Relaxed surfaces of InSe (Pnnm)

Miller indices refer to the conventional cell with roughly a = 4.7 Å, b = 11.0 Å, c = 4.1 Å. A slab's termination, or an adsorbate's site, needn't be the most stable one. Unless it was free, the lattice is the bulk crystal's, which may come from another functional.

A (112) slab (24 In and 24 Se atoms), relaxed in r2SCAN+rVV10 with the first 18 atoms held:
48
Lattice="10.089 0 0 -4.2014 11.2334 0 0 0 24.976" pbc="T T F"
Se 0.362 2.743 10.384
Se 3.306 5.091 10.94
Se -3.706 10.698 10.881
In 3.851 2.51 11.131
In 6.795 5.558 11.567
In 5.838 8.198 11.553
In 2.894 0.013 11.99
Se 6.249 3.058 12.24
Se -0.763 8.665 12.181
Se 2.181 11.013 12.736
Se -0.896 5.406 12.795
In -0.351 2.825 12.986
In 2.593 5.873 13.423
In 1.636 8.514 13.409
In 8.781 0.328 13.845
Se 5.125 8.98 14.036
Se 2.048 3.374 14.095
Se 2.181 0.095 14.592
Se 1.316 4.438 7.141
Se 4.389 10.102 7.106
In 1.824 1.99 8.022
In 4.764 7.688 8.136
In 3.695 5.084 8.24
Se -2.649 8.081 8.164
In -3.309 10.586 8.222
Se 4.392 2.533 8.44
Se 0.383 10.322 8.662
Se 7.45 4.699 9.033
In 2.883 10.777 9.277
In 0.004 5.214 9.39
In -0.157 8.019 9.633
In 7.629 2.241 9.993
Se 3.406 8.416 10.4
Se 5.025 5.655 14.576
In 5.004 0.597 14.983
In -1.501 6.053 15.343
In -1.663 8.857 15.586
In 5.548 3.294 15.699
Se 0.981 9.372 15.943
Se 8.047 3.749 16.314
Se 8.24 0.305 16.536
In 4.736 8.987 16.736
In 1.651 3.485 16.754
Se 0.99 5.99 16.812
In 3.667 6.383 16.84
In 0.719 0.848 16.954
Se -2.975 9.633 17.835
Se 4.042 3.969 17.87

A (251) slab (32 In and 32 Se atoms), relaxed in r2SCAN+rVV10 with the first 24 atoms held:
64
Lattice="9.4467 0 0 -0.8855 14.9549 0 0 0 25.8324" pbc="T T F"
In 1.988 4.842 10.957
Se 2.887 8.796 11.006
Se 8.124 1.233 11.1
In 1.309 0.645 11.22
In 6.78 11.705 11.635
Se 5.202 3.554 11.849
Se -0.036 11.117 11.755
In 6.101 7.508 11.898
In 7.833 3.492 12.446
Se 8.732 7.445 12.495
Se 3.637 14.837 12.589
In 6.269 14.25 12.708
In 3.178 10.354 13.124
Se 5.81 9.766 13.243
Se 1.6 2.203 13.338
In 2.499 6.157 13.387
In 4.232 2.141 13.934
Se 5.131 6.095 13.983
Se 0.036 13.486 14.077
In 2.667 12.899 14.197
In -0.423 9.003 14.612
Se 2.208 8.415 14.732
Se 7.445 0.852 14.826
In 8.344 4.806 14.875
Se 8.657 10.277 6.063
Se 5.906 14.12 6.973
Se 6.208 7.41 7.297
In 7.538 12.065 7.411
Se 0.167 13.688 7.847
In 8.796 0.645 7.876
In 3.636 9.064 7.937
Se 5.767 3.846 8.06
In 8.145 8.834 8.163
In 8.161 3.165 8.711
Se 2.839 6.137 8.848
In 4.264 14.407 9.059
Se 6.331 10.673 9.284
In 5.384 6.228 9.444
Se 2.14 2.539 9.553
In 4.72 2.112 9.715
Se 3.349 12.171 9.79
Se 8.781 5.005 10.356
In 0.348 8.8 10.408
In 1.025 13.084 10.393
In 0.538 0.848 15.425
In 8.422 11.519 15.439
Se 1.552 4.643 15.476
Se 6.097 12.433 16.042
In 5.612 7.536 16.118
Se 8.192 7.109 16.28
In 4.948 3.421 16.389
Se 3.115 13.931 16.548
In 5.183 10.196 16.773
Se 7.493 3.511 16.985
In 2.172 6.484 17.121
In 2.187 0.815 17.67
Se 4.565 5.802 17.772
In 6.696 0.584 17.895
In 1.536 9.003 17.956
Se -0.167 10.915 17.986
In 1.909 12.539 18.421
Se 4.124 2.238 18.536
Se 3.54 10.484 18.86
Se 0.79 14.326 19.77

A (211) slab (24 In and 24 Se atoms), relaxed in r2SCAN+rVV10:
48
Lattice="9.4467 0 0 3.6016 11.2555 0 0 0 26.6729" pbc="T T F"
Se 8.934 8.821 7.217
Se 2.314 6.22 7.724
Se 8.226 2.438 8.289
In 11.175 8.77 8.456
In 4.676 5.824 8.734
In 6.027 3.419 8.939
Se 5.212 8.335 9.06
In 8.535 0.036 9.205
In 7.817 8.617 9.489
Se 1.67 0.329 9.753
Se 8.103 5.902 9.763
In 10.682 5.422 10.044
In 1.92 2.765 10.644
Se 4.618 2.25 10.874
Se 11.019 7.849 11.138
In 8.477 10.834 11.101
In 4.176 8.214 11.626
Se 7.48 0.017 11.739
Se 4.61 5.599 11.667
In 7.293 5.215 12.194
In 4.885 10.775 12.471
In 7.713 2.474 12.641
Se 0.916 2.058 13.079
Se 7.453 7.645 13.147
Se 7.366 10.917 13.525
Se 10.302 5.25 13.594
In 3.505 4.834 14.032
In 9.934 7.788 14.202
In 3.925 2.092 14.479
Se 3.738 7.29 14.934
Se 6.608 1.708 15.006
In 10.643 10.348 15.047
Se 3.8 10.714 15.534
In 6.342 7.729 15.572
Se 6.6 5.057 15.799
In 9.298 4.542 16.029
In 9.983 1.885 16.629
Se 3.115 1.405 16.91
Se 9.548 6.978 16.92
In 7.003 9.946 17.184
In 2.683 7.271 17.468
Se 9.607 10.227 17.613
In 5.191 3.888 17.733
In 6.542 1.484 17.939
In 3.644 9.793 18.217
Se 2.992 4.869 18.384
Se 8.904 1.087 18.949
Se 5.885 9.742 19.456

A (211) slab (36 In and 36 Se atoms), relaxed in r2SCAN+rVV10:
72
Lattice="9.4467 0 0 3.6016 11.2555 0 0 0 32.606" pbc="T T F"
Se 8.888 8.816 7.206
Se 2.314 6.243 7.782
Se 8.145 2.394 8.196
In 11.171 8.831 8.348
In 4.669 5.812 8.824
In 5.994 3.383 8.958
Se 5.225 8.335 9.095
In 8.572 0.048 9.213
In 7.836 8.611 9.514
Se 1.675 0.323 9.723
Se 8.1 5.901 9.785
In 10.663 5.375 10.061
In 1.9 2.715 10.64
Se 4.595 2.263 10.933
Se 11.078 7.834 11.132
In 8.413 10.861 11.11
In 4.284 8.256 11.643
Se 7.461 0.015 11.686
Se 4.588 5.611 11.735
In 7.262 5.179 12.206
In 7.703 2.442 12.672
In 4.771 10.73 12.849
Se 0.913 2.081 13.085
Se 7.442 7.63 13.137
Se 7.382 10.912 13.585
Se 10.352 5.284 13.729
In 10.057 7.906 13.689
In 3.518 4.812 14.155
In 4.072 2.089 14.535
Se 6.694 1.66 15.028
Se 3.847 7.275 15.044
In 10.639 10.293 15.042
Se 3.812 10.555 15.478
In 6.472 7.537 15.643
Se 6.765 4.912 15.687
In 9.393 4.492 16.153
In 9.913 1.738 16.453
Se 3.095 1.319 16.919
In 6.989 9.949 16.963
Se 9.649 6.931 17.128
Se 3.166 4.57 17.578
In 2.822 7.193 17.564
Se 9.615 10.211 17.562
In 5.788 4.141 18.071
In 6.342 1.418 18.451
Se 8.954 0.946 18.877
In 3.404 9.58 18.917
Se 6.079 6.574 19.021
Se 8.946 4.149 19.521
Se 6.019 9.856 19.469
In 8.69 6.756 19.756
In 2.156 3.788 19.934
In 2.598 1.052 20.4
Se 5.272 0.619 20.871
Se 2.399 6.216 20.92
In 9.178 9.229 20.963
In 5.048 6.625 21.496
Se 11.83 9.652 21.474
Se 5.265 3.967 21.673
In 7.96 3.515 21.966
In 8.643 0.855 22.545
Se 1.76 0.329 22.821
Se 8.184 5.908 22.883
In 5.625 8.874 23.092
In 10.734 6.182 23.393
Se 8.236 9.151 23.511
In 3.866 2.847 23.648
In 5.191 0.418 23.782
In 11.737 8.655 24.258
Se 1.715 3.836 24.41
Se 11.148 11.242 24.824
Se 4.574 8.67 25.4

A (130) slab (16 In and 16 Se atoms), relaxed in r2SCAN+rVV10 with the first 10 atoms held:
32
Lattice="4.1245 0 0 0 17.7029 0 0 0 26.062" pbc="T T F"
In 0 10.369 11.496
In 0 14.772 11.686
In 2.062 6.739 12.343
Se 2.062 11.477 12.839
Se 0 2.739 12.93
Se 0 8.291 13.132
Se 2.062 17.256 13.223
In 2.062 4.291 13.719
In 0 13.96 14.375
In 0 0.661 14.566
Se 0 14.871 6.547
Se 2.062 11.25 7.24
In 2.062 14 7.722
In 0 7.209 8.17
In 0 10.861 8.812
Se 0 4.773 9.822
Se 2.062 7.963 10.022
Se 0 16.821 9.955
In 2.062 3.206 10.133
Se 2.062 13.605 10.349
In 2.062 0.527 10.803
In 2.062 10.503 15.259
Se 2.062 15.128 15.713
In 2.062 7.824 15.929
Se 2.062 3.067 16.04
Se 0 11.912 16.107
Se 0 6.257 16.24
In 0 0.169 17.25
In 0 3.821 17.892
In 2.062 14.733 18.34
Se 2.062 17.483 18.822
Se 0 13.862 19.515

A (231) slab (24 In and 24 Se atoms), relaxed in r2SCAN+rVV10:
48
Lattice="9.4467 0 0 1.358 12.6099 0 0 0 24.9996" pbc="T T F"
Se 9.386 6.444 7.02
Se 1.159 1.328 7.229
Se 6.27 8.878 7.346
In 2.631 5.317 7.481
In 8.631 8.608 8.26
Se 6.45 12.456 8.437
In 3.968 12.429 8.594
In 9.039 2.37 8.948
In 8.285 5.042 8.902
Se 5.691 5.353 8.924
Se 2.771 7.798 9.023
In 5.319 7.989 9.548
In 9.704 10.687 9.849
Se 2.921 10.936 10.431
Se 8.085 0.605 10.643
In 5.451 1.154 10.627
Se 2.21 4.325 10.644
Se 8.73 6.85 10.795
In 4.89 3.862 10.955
In 1.947 6.984 11.35
In 6.158 9.574 11.755
Se 8.828 9.83 12.267
In 1.882 0.129 12.376
Se 8.085 3.477 12.47
Se 5.849 12.131 12.529
In 1.247 2.869 12.624
Se 5.106 5.778 12.732
In 7.775 6.034 13.245
In 2.54 8.623 13.65
In 9.044 11.746 14.045
Se 5.204 8.758 14.205
In 7.125 1.844 14.373
Se 4.491 2.393 14.357
Se 2.277 11.283 14.356
Se 1.566 4.672 14.568
In 4.23 4.921 15.151
In 8.615 7.619 15.452
Se 1.716 7.81 15.977
In 3.537 0.628 16.051
Se 8.243 10.255 16.076
In 5.649 10.566 16.097
In 0.519 3.179 16.406
Se 7.484 3.152 16.562
In 5.303 7 16.739
In 1.857 10.291 17.519
Se 7.664 6.729 17.653
Se 1.97 1.67 17.771
Se 4.547 9.164 17.98

A (120) slab (24 In and 24 Se atoms), relaxed in r2SCAN+rVV10 with the first 16 atoms held:
48
Lattice="8.249 0 0 0 14.4022 0 0 0 23.4274" pbc="T T F"
Se 2.062 11.622 10.71
Se 6.187 11.622 10.71
Se 0 0.4 11.06
Se 4.124 0.4 11.06
In 0 8.163 11.18
In 4.124 8.163 11.18
In 2.062 4.437 11.284
In 6.187 4.437 11.284
In 2.062 1.763 12.144
In 6.187 1.763 12.144
In 0 12.439 12.248
In 4.124 12.439 12.248
Se 0 5.8 12.368
Se 4.124 5.8 12.368
Se 2.062 8.98 12.717
Se 6.187 8.98 12.717
In 0 6.212 6.478
Se 2.005 8.449 6.975
Se 6.244 8.449 6.975
Se 4.124 2.389 7.321
Se 4.124 11.547 7.284
Se 0 11.63 7.295
Se 0 2.816 8.013
In 1.887 1.103 8.206
In 6.362 1.103 8.206
In 4.124 4.728 8.329
In 4.124 9.019 8.445
In 2.095 12.75 8.387
In 6.154 12.75 8.387
In 0 9.2 8.498
Se 1.967 5.756 9.055
Se 6.282 5.756 9.055
Se 2.158 0.447 14.374
Se 6.091 0.447 14.374
In 4.124 11.403 14.93
In 2.029 7.854 15.041
In 6.22 7.854 15.041
In 0 11.587 14.983
In 0 1.474 15.098
In 2.237 5.099 15.225
In 6.012 5.099 15.225
Se 4.124 3.389 15.424
Se 0 3.812 16.11
Se 4.124 8.973 16.133
Se 0 9.058 16.144
Se 2.12 12.154 16.455
Se 6.129 12.154 16.455
In 4.124 14.389 16.952

A (010) slab (8 In and 8 Se atoms), relaxed in r2SCAN+rVV10:
16
Lattice="4.1245 0 0 0 4.6037 0 0 0 34.2674" pbc="T T F"
Se 2.062 2.702 6.626
In 0 3.725 7.76
In 0 0.534 10.154
Se 2.062 2.24 10.464
Se 0 4.55 12.719
In 2.062 2.838 13.052
In 2.062 1.792 15.664
Se 0 0.087 16.028
Se 2.062 2.389 18.239
In 0 4.093 18.603
In 0 0.536 21.215
Se 2.062 2.248 21.548
Se 0 4.542 23.804
In 2.062 2.836 24.114
In 2.062 1.423 26.507
Se 0 0.4 27.641

A (241) slab (28 In and 28 Se atoms), relaxed in r2SCAN+rVV10:
56
Lattice="9.4467 0 0 4.9596 13.6854 0 0 0 25.3015" pbc="T T F"
Se 1.575 1.095 7.005
Se 9.544 5.735 7.118
Se 6.575 8.06 7.633
Se 10.166 12.526 7.648
In 2.556 4.737 7.903
In 7.692 12.766 7.944
In 13.226 10.626 8.369
In 9.168 1.548 8.713
Se 5.695 4.528 8.704
In 8.904 7.819 8.706
In 8.294 4.165 8.826
Se 2.903 7.012 9.33
Se 6.577 11.051 9.451
In 5.506 7.04 9.757
In 5.625 0.145 9.869
Se 13.149 13.179 9.932
Se 2.252 3.28 10.382
In 9.798 9.766 10.534
In 4.952 2.775 10.593
Se 8.791 5.806 10.87
Se 12.392 9.716 11.132
In 11.475 5.732 11.546
In 6.826 12.647 11.528
Se 9.503 12.137 11.661
Se 8.119 2.304 12.058
In 6.162 8.495 12.115
In 1.285 1.583 12.409
Se 5.142 4.6 12.5
Se 8.792 8.601 12.802
In 12.649 11.617 12.892
In 7.772 4.705 13.187
Se 5.815 10.897 13.244
Se 4.431 1.064 13.64
In 7.108 0.553 13.774
In 11.905 7.468 13.755
Se 1.542 3.484 14.17
Se 5.143 7.394 14.431
In 8.982 10.425 14.709
In 4.136 3.434 14.767
Se 11.682 9.92 14.92
Se 0.784 0.022 15.37
In 8.309 13.055 15.432
In 8.428 6.16 15.544
Se 7.356 2.15 15.85
Se 11.031 6.188 15.972
In 5.64 9.036 16.476
In 5.029 5.381 16.595
Se 8.238 8.672 16.598
In 4.765 11.652 16.588
In 10.154 2.574 16.933
In 6.242 0.435 17.357
In 11.377 8.463 17.398
Se 3.767 0.674 17.654
Se 7.359 5.14 17.669
Se 4.39 7.465 18.183
Se 12.359 12.106 18.297

A (031) slab (20 In and 20 Se atoms), relaxed in r2SCAN+rVV10:
40
Lattice="4.6037 0 0 0 16.6057 0 0 0 27.2844" pbc="T T F"
Se 4.533 4.712 7.828
Se 2.372 13.015 7.828
Se 2.185 7.605 7.992
Se 0.116 15.908 7.992
In 3.348 1.322 8.514
In 3.557 9.625 8.514
In 1.717 3.412 9.065
In 0.585 11.715 9.065
In 3.948 6.476 9.695
In 2.958 14.779 9.695
Se 0.228 1.746 10.84
Se 2.074 10.048 10.84
Se 2.318 4.848 11.134
Se 4.587 13.151 11.134
In 0.354 8.113 11.839
In 1.948 16.416 11.839
In 4.019 3.465 12.684
In 2.887 11.768 12.684
Se 2.194 7.017 13.515
Se 0.107 15.32 13.515
Se 2.409 1.608 13.77
Se 4.496 9.911 13.77
In 0.585 5.16 14.6
In 1.717 13.463 14.6
In 4.249 0.512 15.446
In 2.656 8.815 15.446
Se 2.285 3.777 16.151
Se 0.016 12.08 16.151
Se 4.375 6.88 16.444
Se 2.53 15.182 16.444
In 0.656 2.149 17.59
In 1.646 10.452 17.59
In 2.887 5.213 18.219
In 4.019 13.516 18.219
In 1.255 7.303 18.771
In 1.046 15.606 18.771
Se 2.418 1.02 19.292
Se 4.487 9.323 19.292
Se 0.071 3.913 19.456
Se 2.231 12.216 19.456

A (251) slab (32 In and 32 Se atoms), relaxed in r2SCAN+rVV10 with the first 24 atoms held:
64
Lattice="9.4467 0 0 -0.8855 14.9549 0 0 0 26.9023" pbc="T T F"
In 1.988 4.842 11.492
Se 2.887 8.796 11.541
Se 8.124 1.233 11.635
In 1.309 0.645 11.755
In 6.78 11.705 12.17
Se -0.036 11.117 12.29
Se 5.202 3.554 12.384
In 6.101 7.508 12.433
In 7.833 3.492 12.981
Se 8.732 7.445 13.03
Se 3.637 14.837 13.124
In 6.269 14.25 13.243
In 3.178 10.354 13.659
Se 5.81 9.766 13.778
Se 1.6 2.203 13.873
In 2.499 6.157 13.922
In 4.232 2.141 14.469
Se 5.131 6.095 14.518
Se 0.036 13.486 14.612
In 2.667 12.899 14.732
In -0.423 9.003 15.147
Se 2.208 8.415 15.267
Se 7.445 0.852 15.361
In 8.344 4.806 15.41
Se 0.091 5.511 7.087
Se 5.743 14.347 7.714
Se 6.29 7.684 7.993
In 8.432 3.749 8.525
Se 5.79 3.965 8.48
Se -0.092 13.661 8.474
In 3.587 9.052 8.597
In 8.683 0.957 8.669
In 7.12 12.455 8.703
In 8.735 7.246 8.817
Se 2.875 6.124 9.381
In 4.078 14.56 9.816
Se 6.463 10.394 9.887
In 5.39 6.237 9.977
Se 2.124 2.56 10.08
In 4.749 2.306 10.161
Se 3.349 12.197 10.308
Se 8.765 4.947 10.873
In 0.324 8.806 10.94
In 1.021 13.079 10.933
In 0.562 0.842 15.962
Se 1.567 4.701 16.029
In 8.426 11.524 15.969
Se 6.097 12.406 16.594
In 5.583 7.342 16.742
Se 8.208 7.088 16.823
In 4.942 3.411 16.925
Se 2.983 14.209 17.015
In 5.369 10.043 17.086
Se 7.457 3.524 17.521
In 1.597 2.402 18.085
In 1.649 8.692 18.233
In 2.327 12.148 18.199
In 6.746 0.596 18.305
Se 4.543 5.683 18.422
In 1.9 5.9 18.378
Se 0.092 10.942 18.428
Se 4.042 1.965 18.909
Se 3.704 10.256 19.188
Se 0.794 4.137 19.815

A (251) slab (48 In and 48 Se atoms), relaxed in r2SCAN+rVV10 with the first 24 atoms held:
96
Lattice="9.4467 0 0 -0.8855 14.9549 0 0 0 32.8562" pbc="T T F"
In 4.232 2.141 14.469
Se 5.131 6.095 14.518
Se 0.036 13.486 14.612
In 2.667 12.899 14.732
In -0.423 9.003 15.147
Se 2.208 8.415 15.267
Se 7.445 0.852 15.361
In 8.344 4.806 15.41
In 0.63 0.79 15.958
Se 1.529 4.744 16.006
Se 5.881 12.136 16.101
In 8.512 11.548 16.22
In 5.422 7.652 16.636
Se 8.053 7.065 16.755
Se 2.958 14.456 16.85
In 4.743 3.455 16.898
In 5.59 14.394 17.446
Se 7.374 3.393 17.495
Se 2.279 10.785 17.589
In 4.911 10.197 17.709
In 1.82 6.301 18.124
Se 4.452 5.714 18.244
Se -0.643 13.106 18.338
In 1.141 2.104 18.387
Se 0.02 5.535 7.052
Se 5.768 14.418 7.742
Se 6.26 7.759 7.912
Se 5.728 3.993 8.447
In 8.372 3.76 8.478
Se -0.054 13.75 8.519
In 3.592 9.262 8.594
In 8.704 1.005 8.744
In 7.155 12.539 8.736
In 8.682 7.305 8.756
Se 2.821 6.234 9.185
Se 6.453 10.44 9.822
In 4.114 14.637 9.848
In 5.321 6.298 9.854
Se 2.084 2.656 10.117
In 4.693 2.374 10.169
Se 3.367 12.283 10.354
Se 8.681 4.995 10.824
In 0.351 8.784 10.903
In 1.04 13.194 10.99
In 1.906 5.076 11.315
Se 2.919 8.827 11.506
Se 8.135 1.1 11.578
In 1.408 0.774 11.891
Se -0.035 11.115 12.18
In 6.776 11.617 12.175
Se 5.153 3.616 12.41
In 6.036 7.436 12.361
In 7.776 3.536 12.895
Se 8.697 7.486 13.023
Se 3.686 14.825 13.144
In 6.293 14.129 13.339
In 3.139 10.35 13.609
Se 5.792 9.736 13.722
In 2.476 6.187 13.853
Se 1.584 2.3 13.957
Se 3.788 1.945 18.899
In 2.011 13.014 19.003
Se 8.142 9.464 19.134
In 1.348 8.851 19.247
In 7.64 5.071 19.517
Se 0.801 4.376 19.712
Se 5.237 11.714 19.834
In 7.044 0.709 19.961
Se 0.22 0.629 20.446
In 7.898 11.765 20.495
In 7.157 7.583 20.681
Se 4.522 8.085 20.676
In 3.964 3.472 20.965
Se 6.684 3.145 21.278
Se 1.568 10.373 21.35
In 2.581 14.124 21.541
In 3.447 6.006 21.866
In 4.136 10.416 21.953
Se 5.253 14.206 22.032
Se 1.12 6.917 22.502
Se 3.288 1.59 22.74
In 0.68 1.872 22.687
In 0.373 4.563 23.008
Se 7.48 8.76 23.034
In 8.613 12.902 23.002
Se 1.666 12.966 23.671
In 6.115 3.241 24.112
In 6.779 6.661 24.12
In 5.252 11.896 24.1
Se 4.542 5.45 24.337
In 0.895 9.938 24.262
Se 9.091 0.252 24.409
In 6.448 0.486 24.378
Se 7.674 11.441 24.944
Se 8.166 4.782 25.114
Se 4.467 13.665 25.805
